Relaxed structures from a DFT study of F on O's site in amorphous In-Zn oxide (In:Zn = 1:3)

They can include metastable forms and reference structures, such as a clean host or a free molecule. Learned potentials proposed many of the starting structures, and made any amorphous part.

A periodic cell (FIn18O80Zn54, charge +1), relaxed in r2SCAN:
153
Lattice="12.4215 0 0 0 12.4215 0 0 0 12.4215" pbc="T T T"
In 9.3 1.053 0.059
Zn 7.336 4.166 0.13
O 3.208 7.29 0.184
Zn 1.272 7.668 0.223
O 10.376 6.596 0.29
Zn 4.794 11.14 0.298
O 0.889 9.724 0.485
O 10.376 11.724 0.512
O 1.703 4.506 0.576
Zn 10.52 4.582 0.638
In 3.775 5.175 0.588
O 5.958 0.352 0.652
O 0.237 0.839 0.653
Zn 1.059 2.641 0.755
O 5.425 9.26 0.824
In 4.543 1.83 1.001
In 1.906 12.14 1.421
O 7.657 7.037 1.541
O 8.167 10.684 1.546
O 8.746 4.293 1.602
O 2.603 1.733 1.654
O 11.752 3.424 1.662
O 5.058 3.684 1.729
O 0.493 6.96 1.84
Zn 11.042 7.508 1.815
Zn 6.187 5.831 2.003
O 8.726 1.208 2.05
In 4.027 8.294 2.056
In 7.144 8.985 2.113
O 3.755 11.324 2.076
Zn 7.239 12.338 2.133
Zn 11.592 1.375 2.248
Zn 10.046 10.976 2.283
In 0.617 4.996 2.48
O 4.34 6.248 2.455
Zn 0.573 9.419 2.465
O 11.046 9.318 2.591
Zn 8.775 5.904 2.809
Zn 8.489 2.92 2.955
O 2.313 8.683 3.141
O 1.129 11.242 3.193
O 10.41 6.567 3.434
O 10.799 12.366 3.449
Zn 5.081 3.067 3.52
O 2.353 4.295 3.481
Zn 2.209 2.322 3.553
O 5.597 8.652 3.624
Zn 4.464 12.312 3.602
O 0.396 1.742 3.837
O 8.266 8.84 3.842
O 7.115 5.736 3.874
O 6.422 12.003 3.864
O 6.901 2.531 4.047
Zn 2.655 10.383 4.109
O 3.909 1.633 4.175
Zn 3.819 5.546 4.167
Zn 9.425 0.712 4.446
O 12.343 4.691 4.515
In 10.16 8.531 4.485
Zn 0.125 12.316 4.481
O 9.648 2.702 4.632
Zn 11.609 2.918 4.812
Zn 1.656 7.796 4.791
Zn 5.949 10.257 4.77
Zn 6.79 4.266 5.043
O 4.816 4.212 5.131
In 7.128 7.554 5.051
O 12.173 8.045 5.135
O 4.17 11.047 5.112
Zn 11.306 6.169 5.201
Zn 6.64 0.974 5.255
Zn 1.671 4.527 5.389
O 2.638 6.351 5.614
O 9.175 7.013 5.9
O 1.996 9.453 5.868
Zn 3.981 2.619 5.99
O 10.319 10.014 5.965
O 8.414 0.43 6.061
O 7.067 9.576 6.24
O 0.282 11.889 6.324
O 2.199 3.067 6.447
In 12.384 9.804 6.37
O 5.71 6.888 6.575
O 5.407 1.503 6.763
O 11.301 2.45 6.78
In 9.21 2.762 6.78
O 7.392 3.838 6.809
Zn 3.439 10.386 6.757
In 8.712 10.857 6.932
Zn 3.761 7.348 6.973
O 11.797 5.85 7.091
Zn 11.627 0.634 7.433
Zn 6.521 5.438 7.615
Zn 1.145 5.934 7.786
In 9.665 6.429 7.822
O 4.474 9.076 7.81
Zn 11.691 4.012 7.921
In 6.464 8.457 8.037
Zn 4.397 0.566 8.196
Zn 1.688 2.503 8.209
In 6.551 2.448 8.312
O 9.819 4.37 8.321
O 10.226 11.849 8.283
O 0.307 9.799 8.435
O 3.174 11.526 8.361
O 2.464 7.057 8.476
O 7.657 6.771 8.572
O 8.571 2.082 8.724
Zn 1.262 11.677 8.664
O 0.533 1.063 8.84
O 7.875 9.971 8.796
O 0.927 4.26 8.874
O 3.41 2.07 9.061
O 5.851 4.284 9.125
O 6.044 0.646 9.369
O 10.439 7.522 9.37
Zn 1.044 8.302 9.367
Zn 11.239 10.595 9.426
Zn 4.042 10.085 9.462
Zn 9.32 0.506 9.59
Zn 6.867 11.308 9.842
Zn 9.065 8.742 9.924
Zn 4.235 3.637 10.022
O 5.467 7.477 10.061
In 9.442 3.581 10.266
O 2.605 9.106 10.339
Zn 6.58 5.843 10.37
In 3.443 7.127 10.446
O 0.336 11.475 10.601
Zn 3.202 1.106 10.72
Zn 12.321 0.97 10.836
O 10.487 1.666 10.818
O 3.195 5.052 10.805
O 0.694 6.942 10.845
O 5.373 10.512 10.778
In 1.023 4.73 10.93
Zn 11.105 6.59 10.893
O 10.374 9.854 10.938
F 1.432 2.433 11.12
O 11.261 4.542 11.148
O 8.322 5.256 11.088
O 8.195 12.166 11.055
Zn 6.472 1.234 11.259
O 4.681 2.268 11.418
Zn 1.908 10.529 11.375
Zn 6.026 8.743 11.451
O 7.962 8.678 11.556
O 7.935 2.536 11.655
O 3.017 12.048 11.9
Zn 8.838 10.499 12.076
Zn 8.51 6.906 12.222
Zn 11.72 10.616 12.172
O 5.834 5.421 12.336

A periodic cell (FIn18O80Zn54, charge +1), relaxed in HSE06:
153
Lattice="12.4215 0 0 0 12.4215 0 0 0 12.4215" pbc="T T T"
In 9.299 1.041 0.027
Zn 7.366 4.164 0.133
O 3.211 7.276 0.185
Zn 1.274 7.649 0.228
O 10.381 6.606 0.298
Zn 4.79 11.144 0.308
O 0.859 9.691 0.464
O 10.365 11.719 0.503
O 1.714 4.501 0.568
Zn 10.523 4.593 0.644
In 3.78 5.171 0.589
O 5.946 0.366 0.654
O 0.236 0.826 0.677
Zn 1.046 2.637 0.752
O 5.415 9.261 0.837
In 4.534 1.832 0.989
In 1.917 12.168 1.425
O 7.651 7.051 1.543
O 8.159 10.675 1.549
O 2.605 1.744 1.647
O 8.751 4.297 1.619
O 11.763 3.436 1.665
O 5.022 3.667 1.73
O 0.496 6.927 1.841
Zn 11.059 7.501 1.836
O 8.731 1.216 1.996
Zn 6.189 5.842 2.006
In 4.032 8.281 2.056
In 7.141 8.986 2.12
O 3.748 11.355 2.08
Zn 7.247 12.345 2.124
Zn 11.593 1.366 2.259
Zn 10.044 10.978 2.277
O 4.341 6.246 2.445
Zn 0.576 9.45 2.445
In 0.623 4.982 2.481
O 11.05 9.322 2.604
Zn 8.771 5.918 2.81
Zn 8.505 2.891 2.953
O 2.319 8.687 3.121
O 1.138 11.255 3.176
O 10.4 6.583 3.449
Zn 2.209 2.326 3.547
Zn 5.087 3.054 3.52
O 2.344 4.298 3.48
O 10.781 12.368 3.459
O 5.605 8.645 3.612
Zn 4.472 12.313 3.618
O 0.392 1.747 3.845
O 8.27 8.821 3.84
O 7.118 5.745 3.88
O 6.426 12.006 3.857
O 6.909 2.53 4.045
Zn 2.659 10.381 4.094
O 3.902 1.633 4.177
Zn 3.818 5.548 4.159
Zn 9.454 0.695 4.522
O 12.338 4.697 4.513
In 10.16 8.531 4.486
Zn 0.127 12.315 4.464
O 9.647 2.685 4.661
Zn 11.614 2.927 4.827
Zn 1.654 7.817 4.787
Zn 5.958 10.251 4.758
Zn 6.787 4.262 5.035
O 4.819 4.214 5.114
In 7.142 7.55 5.052
O 12.169 8.054 5.143
O 4.176 11.03 5.106
Zn 11.316 6.181 5.214
Zn 6.649 0.972 5.257
Zn 1.672 4.546 5.379
O 2.645 6.368 5.597
O 9.186 7.006 5.912
O 1.98 9.477 5.853
Zn 3.979 2.634 5.98
O 10.311 9.986 5.983
O 8.391 0.372 6.074
O 7.073 9.554 6.229
O 0.246 11.879 6.306
In 12.374 9.804 6.369
O 2.204 3.103 6.46
O 5.726 6.882 6.57
Zn 3.442 10.372 6.749
O 5.409 1.521 6.766
O 11.291 2.465 6.798
In 9.223 2.826 6.796
O 7.399 3.852 6.805
In 8.708 10.834 6.932
Zn 3.773 7.326 6.975
O 11.813 5.854 7.108
Zn 11.618 0.634 7.428
Zn 6.536 5.445 7.633
Zn 1.153 5.915 7.831
In 9.665 6.445 7.829
O 4.484 9.063 7.806
Zn 11.689 4.028 7.938
In 6.467 8.456 8.014
Zn 4.405 0.574 8.201
Zn 1.694 2.506 8.212
In 6.558 2.452 8.297
O 9.816 4.394 8.336
O 10.215 11.85 8.28
O 0.309 9.794 8.425
O 3.189 11.519 8.351
O 2.476 7.05 8.487
O 7.658 6.795 8.568
Zn 1.273 11.667 8.649
O 8.571 2.109 8.704
O 0.54 1.049 8.818
O 7.856 9.973 8.777
O 0.921 4.25 8.906
O 3.407 2.06 9.068
O 5.853 4.27 9.121
O 6.059 0.662 9.359
O 10.422 7.515 9.38
Zn 1.067 8.309 9.366
Zn 11.24 10.6 9.411
Zn 4.04 10.07 9.456
Zn 9.305 0.525 9.568
Zn 6.857 11.309 9.84
Zn 9.048 8.745 9.921
Zn 4.234 3.63 10.022
O 5.455 7.463 10.082
In 9.44 3.592 10.27
Zn 6.562 5.83 10.394
O 2.612 9.099 10.35
In 3.443 7.119 10.457
O 0.337 11.473 10.592
Zn 3.197 1.104 10.732
Zn 12.313 0.968 10.798
O 10.482 1.67 10.804
O 3.199 5.051 10.809
O 0.697 6.926 10.84
O 5.369 10.512 10.773
In 1.027 4.736 10.947
Zn 11.108 6.586 10.897
O 10.359 9.866 10.914
O 8.191 12.171 11.041
F 1.411 2.415 11.125
O 8.322 5.261 11.089
O 11.259 4.536 11.152
Zn 6.473 1.242 11.256
O 4.676 2.26 11.417
Zn 1.895 10.518 11.39
Zn 6.02 8.75 11.456
O 7.95 2.539 11.633
O 7.956 8.68 11.556
O 3.003 12.037 11.907
Zn 8.832 10.5 12.072
Zn 11.706 10.616 12.148
Zn 8.518 6.916 12.233
O 5.839 5.398 12.357

A periodic cell (FIn18O80Zn54, charge -1), relaxed in r2SCAN:
153
Lattice="12.4215 0 0 0 12.4215 0 0 0 12.4215" pbc="T T T"
In 9.515 1.05 0.021
O 5.854 5.206 0.108
O 10.363 6.649 0.227
O 3.188 7.39 0.158
Zn 1.252 7.695 0.208
Zn 4.676 11.079 0.169
O 5.722 0.258 0.329
Zn 7.323 3.85 0.427
O 0.869 9.721 0.488
O 10.369 11.628 0.53
O 0.2 0.953 0.618
In 4.636 2.211 0.577
O 1.633 4.628 0.554
Zn 10.474 4.657 0.602
In 3.682 5.309 0.621
Zn 1.143 2.723 0.767
O 5.439 9.271 0.769
In 1.859 12.153 1.376
O 2.681 1.677 1.527
O 8.027 10.954 1.523
O 11.787 3.609 1.596
O 7.68 7.154 1.557
O 6.656 2.227 1.701
O 8.802 4.333 1.683
Zn 10.964 7.581 1.748
O 0.446 7.07 1.839
Zn 6.934 0.192 1.922
O 4.463 3.82 1.966
Zn 6.177 6.004 1.986
O 3.654 11.093 2.021
O 9.583 1.426 2.06
In 3.996 8.514 2.097
In 7.16 9.137 2.079
Zn 11.504 1.699 2.174
O 4.328 6.45 2.41
Zn 9.925 11.104 2.35
In 0.505 5.119 2.514
Zn 0.523 9.371 2.487
O 10.976 9.362 2.516
Zn 8.462 2.798 2.928
Zn 8.754 5.921 2.855
O 1.062 11.255 3.146
O 2.266 8.677 3.218
Zn 5.431 2.713 3.296
Zn 2.249 2.289 3.378
O 10.426 6.599 3.374
Zn 4.376 12.237 3.445
O 2.182 4.263 3.464
Zn 3.946 5.062 3.65
O 5.63 8.759 3.59
O 0.32 1.712 3.739
O 8.279 8.928 3.815
O 6.353 12.095 3.758
O 7.056 5.783 3.863
O 10.511 11.812 4.013
O 3.94 1.58 4.052
Zn 2.535 10.42 4.154
O 7.085 2.549 4.34
In 10.173 8.606 4.44
Zn 12.383 12.284 4.389
O 12.305 4.706 4.575
Zn 9.447 0.742 4.664
O 9.721 2.667 4.744
Zn 5.96 10.354 4.727
Zn 11.689 2.9 4.9
Zn 1.696 7.764 4.861
O 4.775 4.122 5.032
In 7.118 7.606 5.012
O 12.187 8.112 5.033
Zn 6.684 4.338 5.101
O 4.137 11.059 5.066
Zn 11.281 6.222 5.177
Zn 6.597 0.9 5.31
Zn 1.721 4.489 5.376
Zn 3.973 2.536 5.835
O 9.166 6.939 5.782
O 2.4 6.307 5.901
O 1.984 9.467 5.904
O 8.28 0.333 6.177
O 7.045 9.587 6.185
O 10.272 9.65 6.29
O 0.234 11.898 6.268
O 2.207 2.974 6.415
In 12.364 9.816 6.376
O 5.745 6.868 6.623
Zn 3.472 10.384 6.73
O 5.357 1.494 6.809
In 9.238 2.974 6.81
O 11.345 2.535 6.88
O 7.354 3.962 6.885
In 8.74 10.843 6.929
Zn 3.811 7.253 7.01
O 11.795 5.981 7.091
Zn 11.7 0.691 7.435
Zn 1.253 5.977 7.595
In 9.739 6.585 7.739
Zn 6.638 5.538 7.823
O 4.477 9.056 7.797
Zn 11.717 4.156 7.957
In 6.477 8.516 7.986
Zn 1.751 2.545 8.226
O 10.28 11.885 8.248
Zn 4.375 0.609 8.287
In 6.546 2.477 8.289
O 9.824 4.502 8.32
O 3.185 11.544 8.32
O 0.335 9.821 8.438
O 2.5 7.073 8.536
O 7.78 6.968 8.551
O 8.583 2.166 8.698
Zn 1.274 11.657 8.679
O 0.632 1.064 8.844
O 1.001 4.333 8.823
O 7.87 10.008 8.769
O 3.451 2.103 9.224
O 5.863 4.258 9.254
O 10.5 7.608 9.337
Zn 1.042 8.282 9.327
O 6.048 0.723 9.444
Zn 4.003 10.094 9.414
Zn 11.216 10.589 9.397
Zn 9.373 0.575 9.509
Zn 6.87 11.327 9.799
Zn 9.024 8.715 9.905
O 5.502 7.336 10.148
Zn 4.276 3.603 10.212
In 9.426 3.641 10.257
O 2.59 9.133 10.311
In 3.446 7.164 10.446
O 0.271 11.472 10.599
O 10.559 1.692 10.723
Zn 6.464 5.674 10.657
O 5.391 10.445 10.663
Zn 12.374 0.979 10.843
O 3.226 5.08 10.843
Zn 11.095 6.63 10.843
O 0.682 6.977 10.839
Zn 3.174 1.23 10.921
In 1.019 4.792 10.894
O 10.335 9.856 10.9
O 8.275 12.17 10.983
F 1.397 2.522 11.1
O 11.246 4.59 11.088
O 8.288 5.234 11.154
Zn 6.718 1.081 11.296
Zn 1.824 10.505 11.339
Zn 6.043 8.721 11.415
O 8.073 2.483 11.629
O 7.972 8.71 11.577
O 2.926 12.011 11.843
Zn 8.82 10.524 12.08
Zn 8.471 6.89 12.225
Zn 11.678 10.514 12.165

A periodic cell (FIn18O80Zn54, charge -1), relaxed in HSE06:
153
Lattice="12.4215 0 0 0 12.4215 0 0 0 12.4215" pbc="T T T"
O 5.849 5.183 0.104
O 10.37 6.656 0.243
O 3.182 7.37 0.159
Zn 1.244 7.663 0.221
Zn 4.673 11.084 0.185
O 5.725 0.26 0.328
Zn 7.342 3.848 0.412
O 1.643 4.624 0.541
O 0.827 9.672 0.467
O 10.355 11.626 0.52
O 0.213 0.939 0.63
In 4.652 2.222 0.592
Zn 10.482 4.661 0.61
In 3.685 5.301 0.611
Zn 1.138 2.721 0.759
O 5.42 9.269 0.784
In 1.883 12.192 1.388
O 2.689 1.702 1.53
O 8.023 10.928 1.528
O 11.801 3.609 1.596
O 7.661 7.155 1.551
O 6.643 2.227 1.692
O 8.8 4.347 1.684
Zn 10.989 7.561 1.786
Zn 6.926 0.176 1.92
O 0.453 7.024 1.856
O 9.58 1.459 2.007
O 4.468 3.83 1.963
Zn 6.175 5.989 1.978
O 3.648 11.126 2.035
In 4 8.487 2.101
In 7.15 9.125 2.081
Zn 11.502 1.685 2.173
Zn 9.926 11.086 2.343
O 4.332 6.443 2.396
In 0.52 5.091 2.518
Zn 0.527 9.414 2.466
O 10.983 9.355 2.542
Zn 8.746 5.937 2.849
Zn 8.456 2.793 2.904
O 1.078 11.271 3.132
O 2.269 8.677 3.199
Zn 5.429 2.716 3.302
Zn 2.251 2.293 3.388
O 10.407 6.609 3.407
O 2.187 4.266 3.47
Zn 4.384 12.245 3.469
Zn 3.952 5.054 3.635
O 5.63 8.751 3.581
O 0.321 1.729 3.742
O 8.279 8.896 3.803
O 6.355 12.094 3.76
O 7.059 5.788 3.869
O 10.527 11.895 3.95
O 3.94 1.588 4.063
Zn 2.548 10.414 4.134
O 7.094 2.542 4.327
In 10.165 8.593 4.449
Zn 12.394 12.294 4.378
O 12.312 4.711 4.573
Zn 9.432 0.741 4.697
Zn 5.962 10.344 4.716
O 9.716 2.667 4.775
Zn 11.681 2.909 4.904
Zn 1.681 7.782 4.858
O 4.791 4.124 5.019
In 7.124 7.599 5.008
Zn 6.699 4.327 5.095
O 12.175 8.116 5.062
O 4.143 11.047 5.066
Zn 11.301 6.227 5.193
Zn 6.596 0.905 5.313
Zn 1.729 4.503 5.375
Zn 3.979 2.556 5.839
O 9.161 6.964 5.816
O 2.387 6.323 5.911
O 1.974 9.485 5.888
O 8.259 0.29 6.174
O 7.053 9.571 6.17
O 10.276 9.706 6.24
O 0.224 11.897 6.255
O 2.22 3 6.431
In 12.361 9.828 6.371
O 5.744 6.869 6.609
Zn 3.467 10.379 6.727
O 5.363 1.512 6.818
In 9.253 3.003 6.824
O 11.343 2.544 6.893
O 7.368 3.964 6.882
In 8.734 10.829 6.93
Zn 3.809 7.248 7.016
O 11.791 5.978 7.111
Zn 11.702 0.69 7.431
Zn 1.256 5.974 7.613
Zn 6.626 5.537 7.812
In 9.725 6.575 7.755
O 4.489 9.052 7.792
Zn 11.719 4.161 7.969
In 6.482 8.515 7.952
Zn 1.758 2.547 8.238
O 10.27 11.889 8.243
Zn 4.383 0.617 8.295
In 6.558 2.481 8.282
O 9.822 4.505 8.338
O 3.201 11.538 8.318
O 0.334 9.816 8.425
O 7.758 6.971 8.542
O 2.504 7.074 8.552
O 8.584 2.179 8.684
O 7.853 10.009 8.748
Zn 1.29 11.651 8.681
O 0.637 1.052 8.832
O 1 4.333 8.841
O 3.448 2.09 9.24
O 5.864 4.248 9.24
O 10.464 7.588 9.35
Zn 1.059 8.292 9.335
O 6.062 0.733 9.433
Zn 4.005 10.079 9.412
Zn 11.221 10.599 9.382
Zn 9.365 0.586 9.5
Zn 6.863 11.324 9.802
Zn 9.006 8.72 9.904
Zn 4.272 3.608 10.198
O 5.484 7.324 10.18
In 9.427 3.646 10.264
O 2.596 9.131 10.325
In 3.441 7.159 10.459
O 0.28 11.463 10.593
O 10.559 1.689 10.719
Zn 6.457 5.664 10.659
O 5.39 10.444 10.663
Zn 12.375 0.971 10.827
O 3.224 5.08 10.842
O 0.677 6.963 10.838
In 1.021 4.795 10.899
Zn 11.095 6.623 10.853
O 10.319 9.871 10.872
Zn 3.189 1.232 10.951
O 8.27 12.173 10.976
F 1.389 2.513 11.101
O 11.244 4.583 11.091
O 8.289 5.233 11.153
Zn 6.715 1.085 11.291
Zn 6.037 8.725 11.422
Zn 1.817 10.49 11.372
O 8.086 2.481 11.614
O 7.966 8.708 11.579
O 2.916 12.001 11.859
Zn 8.812 10.525 12.074
Zn 11.662 10.517 12.141
Zn 8.483 6.892 12.235
In 9.517 1.042 12.42
